Relaxed structures: amorphous Hf51Ga27Zr15Ta7 oxide

A learned potential made each cell by melting and quenching, and DFT then relaxed it at 0 K.

A cell of the glass, with its volume free (Ga9Hf17O65Ta3Zr5), relaxed in r2SCAN+rVV10:
99
Lattice="10.7832 0 0 0 10.7832 0 0 0 10.7832" pbc="T T T"
Hf 7.239 7.509 0.419
Ga 4.076 6.088 0.598
Hf 10.218 6.249 0.599
O 6.485 0.268 0.675
O 7.02 3.103 0.664
O 9.691 4.29 0.654
O 10.729 10.053 0.802
Hf 0.865 1.054 0.89
O 5.9 5.967 1.033
Ga 1.994 8.642 1.003
O 3.692 4.284 1.087
O 9.766 1.899 1.42
O 1.527 2.991 1.476
O 2.616 10.278 1.6
O 3.07 7.231 1.691
O 0.442 7.811 1.673
O 8.608 6.813 1.848
Hf 6.496 4.285 2.039
O 6.503 8.569 1.954
Ta 6.549 10.37 2.366
O 0.225 5.487 2.483
O 8.535 10.444 2.516
Hf 10.214 3.557 2.554
O 8.28 4.481 2.928
Hf 10.316 9.509 2.894
O 0.874 0.647 2.975
Zr 3.043 3.55 3.002
Hf 1.616 6.75 3.186
O 4.732 10.333 3.198
O 6.8 1.422 3.407
O 5.213 3.542 3.418
O 3.046 5.357 3.543
Ta 2.66 10.46 3.544
O 1.432 8.909 3.57
Ta 8.674 6.312 3.865
O 9.488 8.033 3.939
O 3.246 1.621 3.979
O 9.465 2.329 4.009
Ga 8.463 0.778 4.084
O 1.068 3.453 4.07
O 7.093 9.756 4.538
O 7.104 6.106 4.813
O 10.01 10.596 4.785
Zr 6.011 2.356 5.036
O 9.94 5.541 4.954
O 3.367 9.256 4.981
Ga 5.266 9.735 5.004
Hf 0.287 1.824 5.111
O 1.592 6.646 5.164
O 1.66 0.262 5.344
O 5.106 0.665 5.823
O 5.36 8.148 5.876
O 7.824 1.032 5.961
O 7.277 3.539 6.049
Hf 3.262 1.498 6.068
O 4.384 3.182 6.228
Hf 0.695 4.957 6.159
Zr 3.28 7.505 6.197
Ga 7.983 9.858 6.17
O 10.129 3.424 6.35
Ga 6.559 5.213 6.529
O 1.726 2.76 6.608
Hf 0.314 9.809 6.726
O 4.814 6.055 6.809
O 9.391 8.956 6.85
O 10.473 1.11 7.041
Zr 8.676 2.435 7.267
O 2.384 5.65 7.303
O 1.542 8.269 7.271
O 7.537 6.481 7.525
O 2.633 0.379 7.608
O 6.871 9.56 7.636
O 10.683 5.814 7.807
Hf 5.916 7.777 7.808
Hf 4.04 4.468 8.014
O 3.925 8.353 7.976
O 5.919 4.332 8.231
Hf 1.225 1.662 8.512
Ga 8.942 5.71 8.464
O 8.763 3.854 8.747
O 0.355 10.267 8.721
Hf 1.63 6.825 8.895
O 8.07 1.266 9.031
O 2.592 3.229 9.089
Hf 3.261 10.017 9.104
O 4.967 0.044 9.282
Hf 6.884 10.454 9.531
O 3.608 5.891 9.585
O 10.72 7.588 9.813
O 5.997 8.231 9.787
O 10.768 2.101 9.947
Ga 10.143 9.33 9.943
O 2.177 0.714 10.131
O 8.519 6.317 10.145
O 2.409 8.424 10.054
O 8.345 9.194 10.339
Zr 8.772 2.7 10.544
O 1.18 5.485 10.473
Ga 2.192 3.964 10.737

A cell of the glass, with its volume free (Ga10Hf18O66Ta2Zr5), relaxed in r2SCAN+rVV10:
101
Lattice="10.8179 0 0 0 10.8179 0 0 0 10.8179" pbc="T T T"
O 4.163 9.149 0.272
Ga 6.159 9.565 0.302
Hf 1.374 2.078 0.414
O 8.204 2.964 0.385
O 6.575 7.788 0.361
O 3.103 6.431 0.634
Hf 10.607 10.206 0.849
Hf 9.454 4.446 1.012
O 7.714 5.477 1
O 9.317 8.018 1.029
O 5.877 2.422 1.068
O 5.02 4.744 1.097
O 1.192 8.556 1.058
O 2.745 3.656 1.18
Ta 2.987 8.1 1.344
Hf 7.488 1.292 1.461
O 1.454 0.378 1.616
O 9.548 0.982 1.599
O 0.11 5.69 1.722
Ga 7.673 7.232 1.798
O 6.157 10.522 1.875
O 0.797 2.746 2.417
Hf 4.633 3.295 2.513
Hf 10.708 7.565 2.624
Hf 1.643 4.718 2.674
O 3.782 1.525 2.896
O 10.374 9.554 2.878
O 9.049 3.705 2.992
O 2.001 7.006 2.98
O 3.852 8.73 3.001
Ga 9.886 2.029 3.11
Ga 5.494 9.558 3.249
O 6.718 8.141 3.252
O 8.926 6.973 3.412
O 7.85 1.305 3.52
Zr 2.054 0.979 3.556
O 6.097 3.418 3.745
O 3.356 4.446 3.764
O 0.623 4.653 4.343
O 10.768 1.014 4.375
Ga 2.441 8.129 4.459
O 1.865 9.978 4.493
Hf 7.741 3.94 4.664
O 0.34 7.833 4.703
O 6.968 5.805 4.776
O 5.604 10.569 4.803
Ta 7.54 7.543 5.034
O 8.476 9.705 5.017
Zr 10.557 9.81 4.966
O 1.987 2.342 5.086
Zr 7.506 0.56 5.336
O 8.925 2.18 5.68
Zr 10.724 5.974 5.701
Hf 2.808 4.215 5.75
O 1.959 6.213 5.853
O 3.584 8.165 5.862
O 9.07 4.723 6.145
O 9.009 7.233 6.202
O 6.35 8.43 6.216
Ga 4.808 9.485 6.176
Hf 0.316 2.051 6.334
O 6.753 3.312 6.389
O 10.535 10.804 6.771
O 4.049 2.956 6.875
O 1.195 3.897 6.931
O 4.051 5.471 6.92
O 6.692 6.11 7.448
O 4.276 10.704 7.384
O 7.527 0.958 7.525
Ga 8.283 2.73 7.467
O 1.677 1.273 7.576
Hf 5.525 4.358 7.643
Hf 2.69 7.068 7.56
O 10.726 5.997 7.736
O 1.51 8.64 7.788
Hf 8.642 5.737 7.923
O 10.047 2.924 8.045
Hf 3.562 1.69 8.387
O 4.2 7.998 8.529
Hf 0.834 10.375 8.506
O 7.54 4.065 8.764
Hf 0.571 4.347 8.871
O 8.236 7.467 8.933
Ga 6.718 0.4 9.03
Zr 6.164 7.375 8.981
O 2.227 5.628 9.068
O 6.125 9.447 9.147
Ga 4.13 9.823 9.161
O 4.866 3.34 9.348
O 2.588 10.79 9.492
O 5.016 0.821 9.614
O 2.311 3.003 9.561
O 5.353 5.627 9.586
O 10.468 9.182 9.797
O 9.798 5.609 9.935
Ga 9.678 7.55 10.071
O 0.233 0.765 10.173
Hf 3.548 4.707 10.381
O 7.61 0.071 10.644
O 0.09 3.517 10.736
Hf 6.507 4.046 10.753

A cell of the glass, with its volume free (Ga9Hf18O67Ta3Zr5), relaxed in r2SCAN+rVV10:
102
Lattice="10.8467 0 0 0 10.8467 0 0 0 10.8467" pbc="T T T"
O 7.568 0.105 0.27
O 4.993 6.278 0.539
O 0.423 9.702 0.507
Ga 2.039 6.138 0.869
Hf 5.735 10.237 0.863
Ga 8.991 2.327 1.001
O 0.231 6.867 1.118
O 2.742 7.937 1.099
O 6.115 3.92 1.18
Hf 9.14 10.004 1.163
Hf 6.956 6.395 1.288
O 1.489 4.247 1.358
O 6.2 8.299 1.427
O 10.081 0.928 1.532
O 8.716 5.433 1.523
O 8.77 7.879 1.545
O 5.216 1.246 1.926
Hf 1.202 8.766 2.097
Hf 4.41 7.57 2.298
O 3.147 5.847 2.426
O 4.416 9.706 2.358
O 7.984 2.395 2.523
Ta 6.052 2.769 2.721
O 7.752 10.225 2.679
Hf 9.878 6.502 2.856
O 1.945 10.402 2.881
Hf 2.556 3.963 3.028
O 10.274 9.58 2.99
O 5.982 6.304 3.084
O 2.409 1.952 3.311
O 10.696 2.786 3.325
Hf 3.787 0.454 3.429
Hf 0.395 0.857 3.391
O 4.566 3.848 3.432
O 0.924 7.235 3.556
O 6.991 3.686 4.246
Ta 8.567 9.574 4.249
O 9.438 5.061 4.261
O 3.813 7.837 4.276
O 9.45 0.66 4.45
O 5.373 1.534 4.415
Zr 9.016 3.024 4.376
O 9.107 7.663 4.399
O 1.798 4.716 4.656
O 6.819 9.011 4.717
Hf 5.727 5.193 4.751
O 3.576 10.341 5.146
Zr 2.184 6.801 5.228
O 0.933 0.457 5.492
Zr 5.077 8.832 5.685
O 4.168 5.844 5.798
O 7.091 6.155 5.816
Ga 9.127 6.183 5.828
O 7.935 1.856 5.97
O 10.342 2.711 6.04
O 8.893 9.914 6.247
Ta 6.131 1.786 6.253
O 0.106 5.94 6.337
O 1.593 8.342 6.274
O 5.467 3.659 6.425
Zr 1.098 3.877 6.384
O 5.748 10.722 6.436
Hf 10.004 0.759 6.583
Hf 2.232 10.194 6.713
O 2.754 3.091 7.036
O 8.651 4.742 7.151
O 2.273 5.643 7.257
O 6.28 8.162 7.392
O 3.872 8.997 7.366
Hf 4.019 4.606 7.541
Ga 7.971 8.951 7.521
O 8.882 7.345 7.573
Hf 7.197 6.13 7.894
O 3.398 0.529 8.017
O 0.482 10.557 7.968
O 6.186 1.635 8.19
Hf 0.619 6.169 8.34
O 9.206 1.555 8.368
O 0.4 3.925 8.376
Hf 5.141 10.241 8.417
O 5.153 6.055 8.475
O 7.221 10.155 8.64
Zr 9.059 3.644 8.824
O 7.177 4.494 9.116
Ga 7.659 0.927 9.315
O 0.422 7.831 9.335
Ga 3.642 1.705 9.423
O 4.428 3.425 9.351
O 9.825 5.586 9.473
Ga 0.155 9.647 9.514
O 1.919 5.506 9.937
Ga 5.341 7.238 9.876
O 9.223 9.204 10.017
O 7.381 6.945 10.053
O 5.032 8.999 10.058
O 4.913 0.576 10.215
Ga 6.076 3.513 10.207
O 2.104 1.945 10.317
Hf 1.138 3.59 10.343
O 7.721 2.497 10.373
Hf 9.503 7.223 10.533
O 10.087 3.227 10.696

A cell of the glass, with its volume free (Ga10Hf18O68Ta2Zr6), relaxed in r2SCAN+rVV10:
104
Lattice="10.9279 0 0 0 10.9279 0 0 0 10.9279" pbc="T T T"
Ga 7.464 4.905 0.03
Ga 10.81 5.246 0.187
O 5.554 5.53 0.277
O 3.316 1.453 0.6
Hf 4.927 7.545 0.74
O 6.979 7.841 0.652
O 9.036 5.731 0.802
Ga 1.711 2.417 0.893
O 0.799 6.772 0.893
Hf 5.133 2.377 0.976
Zr 9.901 10.61 1.025
O 9.489 8.461 1.084
Hf 3.916 10.432 1.081
O 6.935 3.42 1.173
O 2.972 8.537 1.212
O 9.518 1.74 1.295
O 0.476 3.831 1.284
O 8.15 10.475 2.019
O 5.231 0.798 2.228
O 4.191 3.615 2.332
O 5.21 9.002 2.327
O 0.351 9.698 2.386
O 1.103 1.588 2.462
O 4.3 6.622 2.529
Hf 10.906 7.696 2.506
Zr 7.346 8.798 2.519
Ga 10.457 2.754 2.637
O 6.963 6.456 2.756
O 3.057 10.415 2.93
Zr 5.462 5.127 3.063
O 9.091 3.898 3.281
O 1.794 7.187 3.383
Hf 3.382 8.392 3.425
O 9.072 8.03 3.519
O 10.548 6.065 3.699
Hf 8.539 5.812 3.778
Zr 1.246 10.856 3.846
Ga 3.131 3.421 3.918
Ga 5.098 0.755 4.114
O 9.817 1.619 4.141
O 1.483 4.038 4.177
O 6.659 1.573 4.482
Ga 1.267 5.797 4.52
O 3.596 1.807 4.586
O 6.922 4.477 4.564
O 6.941 9.064 4.566
Hf 8.148 2.718 4.674
O 4.255 4.758 4.724
O 2.069 9.266 4.872
O 10.502 10.032 4.997
O 4.117 7.872 5.237
O 1.3 1.101 5.512
O 8.345 6.657 5.508
Hf 8.895 8.82 5.503
O 4.656 10.645 5.647
Hf 10.27 0.862 6.082
O 1.475 6.543 6.217
Hf 5.665 8.832 6.171
O 8.5 10.744 6.315
O 9.16 2.648 6.45
Hf 5.258 4.676 6.493
Hf 3.136 1.143 6.564
O 5.883 6.601 6.633
Hf 2.534 8.417 6.642
O 4.774 2.64 6.925
O 9.904 7.889 7.05
O 7.445 8.578 7.131
O 2.135 10.336 7.328
Hf 7.75 6.505 7.418
O 6.971 4.38 7.468
O 9.428 5.211 7.561
O 4.272 8.682 7.708
O 1.794 2.147 7.808
Zr 0.086 6.478 7.852
O 10.395 0.269 8.041
Ga 8.572 3.555 8.004
O 3.985 5.087 8.053
O 6.184 10.674 8.241
Hf 8.217 10.566 8.318
O 3.929 0.779 8.536
O 1.659 7.823 8.462
Hf 5.67 1.797 8.561
O 7.748 1.792 8.554
Hf 1.241 0.165 9.038
Ga 4.493 9.951 9.018
Ga 1.413 3.262 9.165
O 0.495 4.811 9.331
O 8.423 8.881 9.356
O 7.553 6.23 9.504
O 10.389 7.082 9.747
O 5.19 3.348 9.872
O 8.607 3.709 9.927
Ta 4.086 4.99 9.892
O 2.763 9.986 10.042
O 0.889 1.801 10.243
O 8.867 0.218 10.265
O 3.504 6.796 10.312
O 0.356 9.839 10.449
O 2.678 3.916 10.498
Ta 8.649 7.543 10.539
Zr 1.64 8.169 10.461
O 6.189 1.195 10.633
O 5.109 9.376 10.675
Hf 8.087 1.962 10.811

A cell of the glass, with its volume free (Ga10Hf18O66Ta2Zr5), relaxed in r2SCAN+rVV10:
101
Lattice="10.7539 0 0 0 10.7539 0 0 0 10.7539" pbc="T T T"
Hf 5.233 0.868 0.129
O 8.403 9.33 0.109
O 7.171 1.363 0.392
Hf 1.821 9.807 0.429
O 3.794 2.328 0.523
O 3.435 4.973 0.507
O 1.141 3.149 0.938
Ga 3.981 6.805 0.975
O 6.159 6.921 1.075
O 9.533 1.276 1.302
Hf 8.133 2.965 1.263
O 9.48 4.452 1.269
O 5.649 9.76 1.316
O 6.476 4.281 1.416
O 3.288 8.499 1.376
O 0.315 8.898 1.409
O 9.032 7.243 1.655
Zr 7.234 8.619 1.72
O 2.434 0.288 1.904
Hf 4.278 3.661 2.051
O 5.069 1.296 2.33
O 0.908 6.546 2.353
Ta 9.981 5.719 2.593
O 4.338 5.79 2.588
Hf 3.918 9.986 2.632
Ga 1.079 2.879 2.725
Ga 9.252 0.651 3.114
O 7.894 2.137 3.176
Hf 6.266 5.747 3.163
O 2.857 2.955 3.288
Hf 0.707 8.289 3.439
O 7.562 10.274 3.434
O 8.286 5.435 3.497
O 6.805 7.731 3.525
Ga 6.384 1.064 3.593
O 0.083 4.209 3.615
O 0.044 1.704 3.688
O 5.529 3.843 3.741
O 2.633 8.838 3.724
O 10.336 9.99 3.751
O 10.047 7.044 4.311
O 4.995 9.804 4.376
O 2.724 0.297 5.02
O 5.601 1.672 5.217
O 6.602 5.71 5.229
Hf 6.646 8.952 5.16
Hf 0.652 0.26 5.255
Hf 3.205 2.271 5.312
Hf 10.288 3.13 5.385
O 8.438 3.892 5.4
O 2.538 6.981 5.401
Hf 8.763 5.979 5.544
Hf 6.463 3.58 5.564
O 1.027 9.015 5.649
O 9.509 1.184 5.717
O 2.691 4.202 5.671
Hf 3.36 8.974 5.667
O 1.278 2.177 5.873
O 10.656 5.081 6.037
O 5.138 7.838 6.058
Ta 1.785 5.655 6.377
O 7.818 7.706 6.41
O 7.153 10.246 6.694
O 5.152 4.509 6.802
O 4.429 10.216 7.103
O 3.993 2.226 7.153
Hf 6.067 6.314 7.203
O 0.431 0.078 7.342
O 7.093 2.542 7.262
Zr 5.71 1.009 7.513
O 7.887 5.361 7.476
Ga 9.733 1.179 7.597
O 0.765 6.84 7.65
O 9.907 3.001 7.668
O 2.757 8.57 7.702
Hf 0.678 8.867 7.683
O 2.913 5.529 8.008
Ga 8.281 3.679 8.192
Zr 7.725 9.176 8.336
Zr 4.15 3.772 8.516
O 6.148 7.894 8.602
O 9.63 8.624 8.587
O 8.641 0.417 8.834
Hf 4.426 9.074 8.845
O 5.593 5.278 9.104
Ga 2.127 6.902 9.088
O 5.277 2.157 9.244
O 6.074 10.41 9.184
O 2.229 3.352 9.294
O 1.142 8.544 9.695
O 8.452 6.683 9.932
O 3.744 7.401 9.893
O 7.949 3.753 10.01
O 3.66 10.415 10.141
O 0.99 0.572 10.195
O 0.822 6.105 10.286
Ga 2.083 1.941 10.538
Hf 6.991 5.529 10.451
Zr 10.049 7.714 10.58
Ga 8.733 0.391 10.659
Ga 1.699 4.582 10.66

A cell of the glass, with its volume free (Ga9Hf18O67Ta3Zr5), relaxed in r2SCAN+rVV10:
102
Lattice="10.7263 0 0 0 10.7263 0 0 0 10.7263" pbc="T T T"
Ga 3.495 0.105 0.038
Ga 7.166 0.339 0.11
O 1.568 0.349 0.18
Hf 3.796 7.758 0.329
O 7.287 5.691 0.428
O 4.992 4.077 0.471
Hf 7.197 7.695 0.613
Hf 2.945 4.613 0.651
O 3.808 1.802 0.794
O 6.449 1.963 0.793
Hf 7.566 3.749 0.913
O 9.519 7.772 0.975
O 9.086 0.057 1.052
O 9.347 2.908 1.139
O 2.174 6.605 1.115
O 7.049 9.609 1.278
O 1.079 4.348 1.646
Hf 0.187 6.235 1.624
O 3.229 9.514 1.598
O 5.154 7.327 1.898
Ga 1.535 0.021 1.976
O 0.454 1.569 2.036
Hf 4.941 2.52 2.389
O 3.487 4.012 2.519
Ta 8.797 9.514 2.471
O 0.142 9.592 2.451
Ta 10.601 3.217 2.731
O 6.8 3.366 2.747
O 9.544 5.006 2.733
O 7.724 7.768 2.749
O 4.919 0.599 3.103
Ga 3.829 9.667 3.366
O 0.217 7.004 3.509
O 7.983 0.053 3.614
O 2.285 0.111 3.709
Hf 5.805 7.03 3.781
O 7.223 5.537 3.953
O 9.418 2.589 4.098
O 1.394 2.995 4.16
Hf 8.907 6.736 4.191
Hf 0.803 8.851 4.237
O 2.766 8.32 4.301
O 9.399 8.801 4.327
O 5.333 8.961 4.278
O 4.706 3.045 4.433
Hf 7.766 3.628 4.509
Hf 3.116 4.402 4.529
O 4.344 5.969 4.468
Hf 6.045 0.125 4.758
Ga 1.584 1.337 5.004
O 6.897 1.91 5.151
O 0.315 10.648 5.271
Zr 9.011 0.235 5.589
O 9.528 5.366 5.627
O 7.565 7.292 5.67
O 1.934 5.702 5.768
Ga 2.89 7.586 6.058
O 7.308 10.016 6.073
O 4.72 0.714 6.166
O 0.806 8.019 6.152
Hf 5.265 2.769 6.446
O 3.421 3.641 6.401
O 7.079 3.99 6.454
Ga 0.273 6.242 6.578
O 1.897 1.171 6.793
O 9.179 1.757 6.775
O 2.84 9.315 7.012
Ga 8.173 5.504 7.07
O 9.484 9.632 7.163
O 3.85 6.653 7.289
Hf 7.693 8.419 7.384
O 1.135 3.659 7.528
Zr 0.81 9.833 7.492
O 9.407 6.953 7.674
O 5.84 8.983 7.812
Hf 2.908 5.045 7.865
O 6.153 1.801 8.034
Zr 4.432 10.208 7.985
O 6.899 6.364 8.089
Hf 8.051 2.506 8.187
O 9.079 4.271 8.211
O 4.834 4.044 8.331
O 1.019 6.005 8.332
Ta 1.672 2.142 8.481
O 0.394 0.714 8.753
O 3.457 1.32 8.872
Ga 10.705 4.551 9.007
O 0.643 8.784 9.153
Zr 5.791 5.532 9.487
O 8.435 1.181 9.645
O 2.626 3.619 9.634
Hf 9.97 7.537 9.56
O 8.133 8.379 9.552
O 6.965 3.63 9.673
O 3.496 9.257 9.733
Hf 5.073 2.423 9.834
O 0.241 2.901 9.809
O 3.672 5.961 9.922
O 5.43 0.254 9.972
O 5.605 7.524 10.158
O 10.305 5.707 10.454
Zr 10.344 1.22 10.721
